Relaxed crystal structures

BaTh2N3 (P-3m1), relaxed in r2SCAN:
{"group": "P-3m1", "cell": {"a": 3.742, "c": 9.45}, "sites": [["Ba", "1a", 0, 0, 0], ["Th", "2d", "1/3", "2/3", 0.6638], ["N", "2d", "1/3", "2/3", 0.2211], ["N", "1b", 0, 0, 0.5]]}

AcThN2 (R-3m), relaxed in r2SCAN:
{"group": "R-3m", "cell": {"a": 3.748, "c": 18.702}, "sites": [["Th", "3a", 0, 0, 0], ["Ac", "3b", 0, 0, 0.5], ["N", "6c", 0, 0, 0.2625]]}

LaThN2 (I41/amd), relaxed in r2SCAN:
{"group": "I4_1/amd", "origin": 1, "cell": {"a": 5.228, "c": 10.462}, "sites": [["Th", "4a", 0, 0, 0], ["La", "4b", 0, 0, 0.5], ["N", "8e", 0, 0, 0.2375]]}

YThN2 (I41/amd), relaxed in r2SCAN:
{"group": "I4_1/amd", "origin": 1, "cell": {"a": 5.043, "c": 10.104}, "sites": [["Th", "4a", 0, 0, 0], ["Y", "4b", 0, 0, 0.5], ["N", "8e", 0, 0, 0.2517]]}

LaThN2 (Pmmn), relaxed in r2SCAN:
{"group": "Pmmn", "origin": 2, "cell": {"a": 3.693, "b": 5.218, "c": 7.428}, "sites": [["Th", "2a", 0.25, 0.25, 0.1277], ["La", "2a", 0.25, 0.25, 0.6207], ["N", "2b", 0.25, 0.75, 0.1075], ["N", "2b", 0.25, 0.75, 0.6482]]}

LaThN2 (P63/mmc), relaxed in r2SCAN:
{"group": "P6_3/mmc", "cell": {"a": 3.688, "c": 12.213}, "sites": [["Th", "2a", 0, 0, 0], ["La", "2d", "1/3", "2/3", 0.75], ["N", "4f", "1/3", "2/3", 0.1094]]}
